Relaxed structures: Pbam PbZrO3(100) on Fd-3m Ge(110)

1 cell of PbZrO3(100) on 4 of Ge(110), with [001] along [1-10]; the film is strained by −2.3% and −4.1% in the plane and +3.2% along its normal. The learned potential PET-MAD placed the film on the substrate, for up to three pairs of terminations. DFT then relaxed up to 6 Å on each side of the interface, with the rest of the substrate held and the rest of the film rigid, and the same atoms of each slab alone.

The interface (88 Ge, 8 H, 84 O, 28 Pb and 28 Zr atoms), relaxed in r2SCAN+rVV10:
236
Lattice="8.0016 0 0 0 11.316 0 0 0 60.48" pbc="T T F"
H 0.011 1.942 7.682
H 4.012 1.942 7.682
H 2.002 5.136 7.678
H 6.002 5.136 7.678
H 0.011 7.6 7.682
H 4.012 7.6 7.682
H 2.002 10.794 7.678
H 6.002 10.794 7.678
Ge 0.004 2.852 8.924
Ge 4.005 2.852 8.924
Ge 2.004 4.229 8.924
Ge 6.005 4.229 8.924
Ge 0.004 8.509 8.924
Ge 4.005 8.509 8.924
Ge 2.004 9.887 8.924
Ge 6.005 9.887 8.924
Ge 2.004 0.001 10.895
Ge 6.005 0.001 10.895
Ge 0.004 1.418 10.895
Ge 4.005 1.418 10.895
Ge 2.004 5.659 10.895
Ge 6.005 5.659 10.895
Ge 0.004 7.076 10.895
Ge 4.005 7.076 10.895
Ge 0.002 2.829 12.897
Ge 4.003 2.829 12.897
Ge 2.003 4.246 12.897
Ge 6.004 4.246 12.897
Ge 0.002 8.487 12.897
Ge 4.003 8.487 12.897
Ge 2.003 9.904 12.897
Ge 6.004 9.904 12.897
Ge 2 0 14.898
Ge 6.001 0 14.898
Ge 0 1.414 14.898
Ge 4.001 1.414 14.898
Ge 2 5.658 14.898
Ge 6.001 5.658 14.898
Ge 0 7.073 14.898
Ge 4.001 7.073 14.898
Ge 0 2.829 16.898
Ge 4.001 2.829 16.898
Ge 2 4.244 16.898
Ge 6.001 4.244 16.898
Ge 0 8.487 16.898
Ge 4.001 8.487 16.898
Ge 2 9.902 16.898
Ge 6.001 9.902 16.898
Ge 2 0 18.899
Ge 6.001 0 18.899
Ge 0 1.414 18.899
Ge 4.001 1.414 18.899
Ge 2 5.658 18.899
Ge 6.001 5.658 18.899
Ge 0 7.073 18.899
Ge 4.001 7.073 18.899
Ge 0 2.829 20.899
Ge 4.001 2.829 20.899
Ge 2 4.244 20.899
Ge 6.001 4.244 20.899
Ge 0 8.487 20.899
Ge 4.001 8.487 20.899
Ge 2 9.902 20.899
Ge 6.001 9.902 20.899
Ge 2 0 22.9
Ge 6.001 0 22.9
Ge 0 1.414 22.9
Ge 4.001 1.414 22.9
Ge 2 5.658 22.9
Ge 6.001 5.658 22.9
Ge 0 7.073 22.9
Ge 4.001 7.073 22.9
Ge 4.003 2.832 24.911
Ge 7.998 2.832 24.911
Ge 2 4.245 24.912
Ge 6.001 4.266 24.921
Ge 0.019 8.456 24.914
Ge 3.98 8.456 24.914
Ge 2 9.895 24.889
Ge 6 9.852 24.876
Ge 1.999 0.008 26.906
Ge 4.034 1.378 26.893
Ge 7.966 1.378 26.894
Ge 6 5.736 26.903
Ge 6 11.231 26.88
Ge 2 5.604 26.954
Ge 0.039 7.118 26.98
Ge 3.961 7.118 26.981
Ge 1.999 9.452 28.451
Ge 6 4.085 28.71
Ge 1.998 3.894 28.812
Ge 5.999 9.79 28.85
Ge 4.105 2.53 29.058
Ge 7.894 2.529 29.059
Ge 4.048 8.295 29.204
Ge 7.951 8.295 29.203
O 1.998 4.878 30.435
O 5.999 4.9 30.44
Pb 5.997 0.683 30.783
Zr 4.011 4.829 31.227
Zr 7.987 4.829 31.227
Pb 1.997 7.946 31.608
O 0.074 6.303 32.369
O 3.921 6.304 32.369
O 4.627 0.579 32.509
O 7.368 0.579 32.509
O 0.018 3.466 32.547
O 3.977 3.466 32.547
O 0.463 9.144 32.871
O 3.531 9.145 32.871
Pb 5.998 10.462 33.804
O 1.997 1.547 33.946
Zr 4.004 1.902 33.922
Zr 7.991 1.901 33.922
O 5.998 7.566 33.975
O 1.997 7.157 34.117
Pb 1.997 10.331 34.11
Zr 4.016 7.626 34.153
Zr 7.98 7.626 34.153
Pb 5.998 4.872 34.32
O 5.998 2.379 34.411
Pb 1.997 4.846 34.451
O 4.133 5.883 35.363
O 7.863 5.882 35.363
O 4.335 0.38 35.454
O 7.66 0.379 35.454
O 0.329 3.121 35.695
O 3.665 3.121 35.694
O 0.204 8.82 35.777
O 3.789 8.82 35.777
Pb 5.998 1.907 36.675
O 5.997 4.401 36.754
Pb 1.997 2.022 36.92
O 1.997 5.106 36.921
Zr 3.996 10.379 37.036
Zr 8 10.378 37.037
Zr 3.996 4.721 37.151
Zr 8 4.72 37.152
Pb 6 7.504 37.35
O 1.997 10.765 37.278
Pb 1.997 7.592 37.389
O 5.998 10.036 37.408
O 4.256 6.252 38.461
O 7.74 6.252 38.461
O 0.194 3.318 38.611
O 3.797 3.319 38.612
O 0.353 8.977 38.613
O 3.64 8.977 38.612
O 4.258 0.388 38.758
O 7.738 0.389 38.756
O 5.998 7.917 39.815
Pb 1.999 10.36 39.836
O 1.997 7.186 39.94
Pb 5.997 10.45 39.868
Zr 3.996 1.915 40.071
Zr 7.999 1.914 40.072
Zr 3.997 7.572 40.183
Zr 8 7.573 40.184
O 1.997 1.531 40.307
O 5.997 2.257 40.447
Pb 1.997 4.7 40.417
Pb 5.998 4.789 40.388
O 4.252 6.043 41.495
O 7.741 6.045 41.497
O 0.355 3.32 41.643
O 3.638 3.321 41.642
O 0.203 8.975 41.646
O 3.795 8.976 41.644
O 4.25 0.593 41.794
O 7.742 0.591 41.793
O 5.997 4.377 42.842
Pb 5.999 1.844 42.905
Pb 1.998 1.933 42.866
O 1.997 5.106 42.988
Zr 3.996 10.379 43.104
Zr 8 10.378 43.104
Zr 3.996 4.721 43.219
Zr 8 4.72 43.219
O 1.997 10.765 43.345
Pb 6 7.504 43.417
Pb 1.997 7.592 43.457
O 5.998 10.036 43.476
O 4.256 6.252 44.528
O 7.74 6.252 44.528
O 0.194 3.318 44.679
O 3.797 3.319 44.679
O 0.353 8.977 44.68
O 3.64 8.977 44.68
O 4.258 0.388 44.826
O 7.738 0.389 44.824
O 5.998 7.917 45.883
Pb 1.999 10.36 45.904
Pb 5.997 10.45 45.935
O 1.997 7.186 46.008
Zr 3.996 1.915 46.139
Zr 7.999 1.914 46.139
Zr 3.997 7.572 46.251
Zr 8 7.573 46.251
O 1.997 1.531 46.374
O 5.997 2.257 46.514
Pb 1.997 4.7 46.485
Pb 5.998 4.789 46.455
O 0.354 3.424 47.615
O 3.636 3.423 47.617
O 0.256 9.054 47.61
O 3.741 9.054 47.608
O 4.294 6.149 47.69
O 7.698 6.149 47.688
O 4.126 0.7 47.912
O 7.866 0.7 47.912
Pb 1.999 1.78 48.849
O 5.996 4.252 48.768
Pb 5.996 1.782 48.966
O 1.996 5.016 49.236
Zr 4.018 10.341 49.191
Zr 7.978 10.344 49.191
Zr 4.003 4.71 49.264
Zr 7.991 4.708 49.262
Pb 1.992 7.641 49.279
O 5.998 10.271 49.278
O 1.997 10.817 49.31
Pb 5.993 7.528 49.543
O 0.488 8.856 50.529
O 3.504 8.851 50.525
O 7.389 6.079 50.649
O 4.604 6.081 50.652
O 4.157 3.343 50.845
O 7.837 3.342 50.843
O 4.009 0.342 50.948
O 7.99 0.339 50.952
Pb 1.997 10.031 51.747
Pb 5.998 5.024 52.002
Zr 4.02 1.852 52.094
Zr 7.981 1.853 52.094
O 1.999 1.848 52.673
O 6.001 1.95 52.771

The strained slab of Pbam PbZrO3(100) alone (84 O, 28 Pb and 28 Zr atoms), relaxed in r2SCAN+rVV10:
140
Lattice="8.0016 0 0 0 11.316 0 0 0 35.84" pbc="T T F"
O 1.903 4.598 6.809
O 5.888 4.648 6.889
Pb 6.44 1.195 7.501
Zr 7.914 4.594 7.467
Zr 3.871 4.724 7.487
Pb 2.32 8.105 7.552
O 7.748 2.95 8.541
O 3.649 6.363 8.503
O 4.773 0.633 8.804
O 0.099 5.92 8.794
O 0.676 8.763 8.847
O 3.932 3.467 8.933
O 7.564 0.227 9.101
O 3.545 9.098 9.096
O 5.977 7.486 10.124
Pb 5.798 10.333 10.146
O 2.015 1.489 10.244
Zr 4.001 1.873 10.246
Zr 0.018 1.822 10.343
Zr 7.993 7.477 10.301
Pb 1.8 10.232 10.259
Zr 3.978 7.518 10.396
Pb 6.023 4.792 10.556
Pb 1.997 4.801 10.699
O 1.993 7.093 10.686
O 6.012 2.299 10.756
O 4.184 5.776 11.588
O 4.318 0.297 11.721
O 7.773 5.886 11.691
O 0.115 8.915 11.796
O 7.728 0.465 11.925
O 0.388 3.134 11.937
O 3.655 3.037 12.001
O 3.877 8.759 11.997
Pb 5.947 1.835 13.035
O 5.995 4.281 13.064
Pb 1.978 1.929 13.235
O 1.994 5.025 13.179
Zr 3.993 10.298 13.294
Zr 7.998 10.297 13.295
Zr 3.993 4.641 13.409
Zr 7.997 4.639 13.41
O 1.994 10.684 13.536
Pb 5.997 7.423 13.608
Pb 1.994 7.511 13.647
O 5.995 9.955 13.666
O 4.254 6.171 14.719
O 7.737 6.171 14.719
O 0.191 3.237 14.869
O 3.794 3.238 14.87
O 0.351 8.897 14.871
O 3.637 8.896 14.87
O 4.255 0.307 15.016
O 7.736 0.309 15.014
O 5.996 7.836 16.073
Pb 1.996 10.28 16.094
Pb 5.995 10.37 16.126
O 1.994 7.105 16.198
Zr 3.994 1.834 16.329
Zr 7.997 1.833 16.33
Zr 3.994 7.491 16.441
Zr 7.997 7.493 16.442
O 1.994 1.45 16.565
Pb 5.995 4.709 16.646
O 5.995 2.176 16.705
Pb 1.994 4.619 16.676
O 4.25 5.962 17.753
O 7.739 5.964 17.755
O 0.352 3.239 17.901
O 3.635 3.24 17.901
O 0.2 8.894 17.904
O 3.792 8.896 17.902
O 4.248 0.512 18.052
O 7.74 0.51 18.051
Pb 1.995 1.852 19.124
O 5.995 4.296 19.099
Pb 5.997 1.763 19.163
O 1.994 5.025 19.246
Zr 3.993 10.298 19.362
Zr 7.998 10.297 19.362
Zr 3.993 4.641 19.477
Zr 7.997 4.639 19.477
O 1.994 10.684 19.604
Pb 5.997 7.423 19.675
Pb 1.994 7.511 19.715
O 5.995 9.955 19.734
O 4.254 6.171 20.786
O 7.737 6.171 20.786
O 0.191 3.237 20.937
O 3.794 3.238 20.938
O 0.351 8.897 20.938
O 3.637 8.896 20.938
O 4.255 0.307 21.084
O 7.736 0.309 21.082
O 5.996 7.836 22.141
Pb 1.996 10.28 22.162
Pb 5.995 10.37 22.193
O 1.994 7.105 22.266
Zr 3.994 1.834 22.397
Zr 7.997 1.833 22.397
Zr 3.994 7.491 22.509
Zr 7.997 7.493 22.509
O 1.994 1.45 22.632
Pb 1.994 4.619 22.743
Pb 5.995 4.709 22.713
O 5.995 2.176 22.772
O 0.352 3.343 23.873
O 3.634 3.342 23.875
O 4.292 6.068 23.948
O 7.695 6.068 23.946
O 0.253 8.973 23.868
O 3.738 8.973 23.866
O 4.123 0.619 24.17
O 7.864 0.619 24.17
O 5.993 4.171 25.026
Pb 1.996 1.7 25.107
Pb 5.994 1.702 25.224
Zr 4.015 10.26 25.449
Zr 7.975 10.263 25.449
Zr 4 4.629 25.522
Zr 7.988 4.627 25.52
O 1.993 4.935 25.494
Pb 1.989 7.56 25.537
O 5.995 10.191 25.536
O 1.994 10.736 25.568
Pb 5.991 7.447 25.801
O 0.486 8.775 26.787
O 3.501 8.77 26.783
O 4.602 6 26.91
O 7.386 5.999 26.907
O 4.154 3.262 27.103
O 7.835 3.261 27.101
O 4.007 0.262 27.206
O 7.987 0.258 27.21
Pb 1.994 9.95 28.005
Pb 5.995 4.943 28.26
Zr 4.018 1.772 28.352
Zr 7.979 1.772 28.352
O 1.997 1.768 28.931
O 5.998 1.87 29.029

The interface (88 Ge, 8 H, 84 O, 28 Pb and 28 Zr atoms), relaxed in r2SCAN+rVV10:
236
Lattice="8.0016 0 0 0 11.316 0 0 0 60.48" pbc="T T F"
H 0.011 1.942 7.775
H 4.012 1.942 7.775
H 2.002 5.136 7.771
H 6.002 5.136 7.771
H 0.011 7.6 7.775
H 4.012 7.6 7.775
H 2.002 10.794 7.771
H 6.002 10.794 7.771
Ge 0.004 2.852 9.017
Ge 4.005 2.852 9.017
Ge 2.004 4.229 9.017
Ge 6.005 4.229 9.017
Ge 0.004 8.509 9.017
Ge 4.005 8.509 9.017
Ge 2.004 9.887 9.017
Ge 6.005 9.887 9.017
Ge 2.004 0.001 10.988
Ge 6.005 0.001 10.988
Ge 0.004 1.418 10.988
Ge 4.005 1.418 10.988
Ge 2.004 5.659 10.988
Ge 6.005 5.659 10.988
Ge 0.004 7.076 10.988
Ge 4.005 7.076 10.988
Ge 0.002 2.829 12.991
Ge 4.003 2.829 12.991
Ge 2.003 4.246 12.99
Ge 6.004 4.246 12.99
Ge 0.002 8.487 12.991
Ge 4.003 8.487 12.991
Ge 2.003 9.904 12.99
Ge 6.004 9.904 12.99
Ge 2 0 14.991
Ge 6.001 0 14.991
Ge 0 1.414 14.991
Ge 4.001 1.414 14.991
Ge 2 5.658 14.991
Ge 6.001 5.658 14.991
Ge 0 7.073 14.991
Ge 4.001 7.073 14.991
Ge 0 2.829 16.992
Ge 4.001 2.829 16.992
Ge 2 4.244 16.992
Ge 6.001 4.244 16.992
Ge 0 8.487 16.992
Ge 4.001 8.487 16.992
Ge 2 9.902 16.992
Ge 6.001 9.902 16.992
Ge 2 0 18.992
Ge 6.001 0 18.992
Ge 0 1.414 18.992
Ge 4.001 1.414 18.992
Ge 2 5.658 18.992
Ge 6.001 5.658 18.992
Ge 0 7.073 18.992
Ge 4.001 7.073 18.992
Ge 0 2.829 20.992
Ge 4.001 2.829 20.992
Ge 2 4.244 20.992
Ge 6.001 4.244 20.992
Ge 0 8.487 20.992
Ge 4.001 8.487 20.992
Ge 2 9.902 20.992
Ge 6.001 9.902 20.992
Ge 2 0 22.993
Ge 6.001 0 22.993
Ge 0 1.414 22.993
Ge 4.001 1.414 22.993
Ge 2 5.658 22.993
Ge 6.001 5.658 22.993
Ge 0 7.073 22.993
Ge 4.001 7.073 22.993
Ge 0.003 2.811 25.015
Ge 4 2.816 25.003
Ge 2.002 4.252 25.006
Ge 5.997 4.26 25.012
Ge 4.005 8.47 25.013
Ge 7.997 8.512 24.976
Ge 2.018 9.89 24.987
Ge 5.984 9.9 24.986
Ge 7.955 1.252 26.935
Ge 4.064 1.325 26.961
Ge 2.009 5.751 26.954
Ge 5.976 5.755 26.982
Ge 7.996 7.176 27.011
Ge 3.975 7.23 27.137
Ge 5.994 11.101 27.117
Ge 2.024 11.243 27.07
Ge 7.982 2.93 28.679
Ge 4.022 3.022 28.741
Ge 2.153 9.459 28.797
Ge 1.931 4.398 28.976
Ge 6.075 4.456 29.047
Ge 7.909 8.567 29.112
Ge 5.984 10.172 29.444
Ge 4.203 8.359 29.476
O 4 2.049 30.359
O 0.012 2.123 30.389
Pb 0.006 6.159 30.691
Zr 2.014 2.14 31.174
Zr 6.009 2.1 31.166
Pb 3.689 5.791 31.177
O 1.639 6.194 32.168
O 1.908 0.608 32.252
O 6.619 6.273 32.296
O 6.163 0.693 32.396
O 5.883 3.512 32.398
O 2.188 3.473 32.479
O 2.294 8.968 32.862
O 5.876 8.959 32.92
O 4.022 5.547 33.429
Pb 7.892 7.921 33.636
Zr 6.067 5.072 33.92
Zr 2.047 10.618 33.851
Zr 6.008 10.653 33.918
Zr 1.967 5.075 33.999
Pb 4.013 8.008 34.002
O 0.033 4.666 34.181
O 0.036 10.356 34.227
Pb 0.026 2.175 34.313
Pb 4.027 2.252 34.332
O 4.028 10.963 34.329
O 6.205 6.588 35.331
O 1.722 0.927 35.385
O 6.37 0.907 35.415
O 5.659 3.641 35.357
O 2.439 3.652 35.385
O 1.926 6.539 35.402
O 2.235 9.508 35.743
O 5.844 9.524 35.773
O 4.04 1.841 36.711
Pb 0.055 10.717 36.665
O 0.038 2.612 36.81
Pb 4.024 10.681 36.827
Zr 2.037 7.885 36.926
Zr 6.041 7.885 36.926
Zr 2.037 2.228 37.041
Zr 6.041 2.227 37.041
Pb 4.041 5.011 37.239
O 0.038 8.271 37.168
Pb 0.038 5.098 37.279
O 4.039 7.542 37.298
O 2.298 3.759 38.35
O 5.781 3.758 38.35
O 1.838 0.825 38.502
O 6.237 0.824 38.501
O 1.681 6.484 38.502
O 6.396 6.484 38.502
O 2.299 9.21 38.648
O 5.779 9.212 38.646
O 4.04 5.423 39.705
Pb 0.04 7.867 39.726
O 0.038 4.693 39.83
Pb 4.039 7.957 39.757
Zr 2.038 10.737 39.961
Zr 6.04 10.737 39.961
Zr 2.038 5.078 40.073
Zr 6.041 5.08 40.073
O 0.038 10.354 40.196
Pb 0.038 2.207 40.307
Pb 4.039 2.296 40.278
O 4.039 11.08 40.336
O 2.293 3.549 41.385
O 5.782 3.551 41.387
O 1.679 0.827 41.532
O 6.397 0.826 41.533
O 1.836 6.483 41.533
O 6.245 6.481 41.536
O 2.292 9.416 41.683
O 5.784 9.414 41.682
O 4.038 1.883 42.731
Pb 4.041 10.666 42.795
Pb 0.039 10.755 42.756
O 0.038 2.612 42.878
Zr 2.037 7.885 42.993
Zr 6.041 7.885 42.994
Zr 2.037 2.228 43.108
Zr 6.041 2.227 43.109
O 0.038 8.271 43.235
Pb 4.041 5.011 43.307
Pb 0.038 5.098 43.346
O 4.039 7.542 43.365
O 2.298 3.759 44.418
O 5.781 3.758 44.418
O 1.838 0.825 44.569
O 6.237 0.824 44.569
O 1.681 6.484 44.569
O 6.396 6.484 44.57
O 2.299 9.21 44.715
O 5.779 9.212 44.713
O 4.04 5.423 45.773
Pb 0.04 7.867 45.793
Pb 4.039 7.957 45.825
O 0.038 4.693 45.898
Zr 2.038 10.737 46.029
Zr 6.04 10.737 46.029
Zr 2.038 5.078 46.14
Zr 6.041 5.08 46.141
Pb 4.039 2.296 46.345
O 0.038 10.354 46.264
Pb 0.038 2.207 46.375
O 4.039 11.08 46.404
O 2.348 3.583 47.447
O 5.734 3.576 47.439
O 1.685 0.863 47.533
O 6.392 0.862 47.533
O 1.821 6.524 47.585
O 6.262 6.515 47.601
O 5.837 9.446 47.802
O 2.236 9.451 47.805
O 4.038 1.87 48.736
Pb 0.044 10.806 48.742
Pb 4.037 10.689 48.815
O 0.037 2.591 48.887
Zr 1.989 7.831 49.062
Zr 6.083 7.837 49.071
Zr 2.053 2.293 49.173
Zr 6.022 2.28 49.168
O 0.039 8.395 49.405
Pb 4.032 4.931 49.535
O 4.038 7.766 49.498
Pb 0.002 4.959 49.745
O 2.285 3.812 50.375
O 5.823 3.826 50.353
O 1.949 0.777 50.56
O 6.115 0.771 50.56
O 1.678 6.62 50.715
O 6.435 6.605 50.705
O 2.268 9.237 51.051
O 5.805 9.22 51.05
Pb 4.006 7.838 51.747
Pb 0.041 7.744 51.792
Zr 2.053 10.894 52.027
Zr 6.019 10.879 52.021
O 0.037 10.759 52.596
O 4.039 10.916 52.694

The strained slab of Pbam PbZrO3(100) alone (84 O, 28 Pb and 28 Zr atoms), relaxed in r2SCAN+rVV10:
140
Lattice="8.0016 0 0 0 11.316 0 0 0 35.84" pbc="T T F"
O 4.031 2.003 6.767
O 0.03 2.207 6.831
Zr 2.043 2.047 7.404
Zr 6.013 2.118 7.426
Pb 0.03 5.212 7.649
Pb 3.826 5.242 7.699
O 2.256 3.701 8.375
O 5.838 3.766 8.396
O 1.851 6.301 8.647
O 6.434 6.402 8.715
O 1.896 0.923 8.933
O 6.145 0.924 8.917
O 2.368 9.223 9.051
O 5.842 9.135 9.176
Pb 7.831 8.033 9.737
O 0.051 4.633 9.96
O 4.031 5.164 9.958
Pb 3.973 8.069 9.998
Zr 6.065 5.14 10.332
Zr 2.031 10.693 10.274
Zr 6.01 10.751 10.306
Zr 1.98 5.159 10.385
Pb 4.032 2.327 10.591
O 0.024 10.354 10.605
Pb 0.053 2.219 10.703
O 4.029 11.161 10.71
O 2.172 3.509 11.583
O 5.918 3.539 11.601
O 6.3 6.518 11.773
O 6.392 0.793 11.937
O 1.816 6.449 11.871
O 1.69 0.774 11.951
O 2.416 9.367 11.969
O 5.694 9.424 12.033
O 4.041 2.05 12.989
Pb 4.022 10.71 13.095
Pb 0.029 10.796 13.11
O 0.039 2.629 13.186
Zr 2.038 7.902 13.302
Zr 6.042 7.901 13.302
Zr 2.038 2.244 13.416
Zr 6.042 2.243 13.417
O 0.039 8.288 13.543
Pb 4.042 5.027 13.615
Pb 0.039 5.115 13.655
O 4.04 7.559 13.674
O 2.299 3.775 14.726
O 5.782 3.775 14.726
O 1.839 0.842 14.877
O 6.237 0.841 14.877
O 1.682 6.5 14.878
O 6.397 6.501 14.878
O 2.3 9.227 15.024
O 5.78 9.228 15.021
O 4.04 5.44 16.081
Pb 0.041 7.883 16.101
Pb 4.04 7.974 16.133
O 0.039 4.709 16.206
Zr 2.039 10.754 16.337
Zr 6.041 10.753 16.337
Zr 2.039 5.095 16.449
Zr 6.042 5.096 16.449
O 0.039 10.37 16.572
Pb 0.039 2.223 16.683
Pb 4.04 2.312 16.653
O 4.04 11.096 16.712
O 2.294 3.566 17.761
O 5.783 3.568 17.763
O 1.68 0.844 17.908
O 6.398 0.843 17.908
O 1.837 6.5 17.909
O 6.246 6.498 17.912
O 2.292 9.432 18.059
O 5.785 9.43 18.058
O 4.039 1.9 19.107
Pb 0.04 10.772 19.132
Pb 4.042 10.683 19.171
O 0.039 2.629 19.254
Zr 2.038 7.902 19.369
Zr 6.042 7.901 19.369
Zr 2.038 2.244 19.484
Zr 6.042 2.243 19.485
O 0.039 8.288 19.611
Pb 4.042 5.027 19.683
Pb 0.039 5.115 19.722
O 4.04 7.559 19.741
O 2.299 3.775 20.794
O 5.782 3.775 20.794
O 1.839 0.842 20.945
O 6.237 0.841 20.944
O 1.682 6.5 20.945
O 6.397 6.501 20.946
O 2.3 9.227 21.091
O 5.78 9.228 21.089
O 4.04 5.44 22.148
Pb 0.041 7.883 22.169
Pb 4.04 7.974 22.201
O 0.039 4.709 22.273
Zr 2.039 10.754 22.404
Zr 6.041 10.753 22.405
Zr 2.039 5.095 22.516
Zr 6.042 5.096 22.517
O 0.039 10.37 22.64
Pb 4.04 2.312 22.721
Pb 0.039 2.223 22.75
O 4.04 11.096 22.779
O 2.349 3.599 23.823
O 5.735 3.592 23.815
O 1.686 0.879 23.909
O 6.393 0.878 23.908
O 1.822 6.54 23.96
O 6.263 6.532 23.977
O 2.237 9.467 24.181
O 5.838 9.462 24.178
O 4.039 1.887 25.112
Pb 0.045 10.823 25.118
Pb 4.038 10.706 25.191
O 0.038 2.608 25.262
Zr 1.99 7.848 25.438
Zr 6.084 7.854 25.447
Zr 2.054 2.31 25.549
Zr 6.023 2.297 25.544
O 0.04 8.411 25.781
Pb 4.033 4.947 25.911
O 4.039 7.783 25.874
Pb 0.003 4.976 26.121
O 5.824 3.843 26.729
O 2.286 3.829 26.751
O 1.95 0.793 26.936
O 6.116 0.787 26.936
O 1.679 6.637 27.091
O 6.436 6.622 27.081
O 5.806 9.236 27.426
O 2.269 9.253 27.427
Pb 4.007 7.855 28.122
Pb 0.042 7.76 28.168
Zr 2.054 10.911 28.402
Zr 6.02 10.895 28.397
O 0.038 10.775 28.972
O 4.04 10.933 29.07
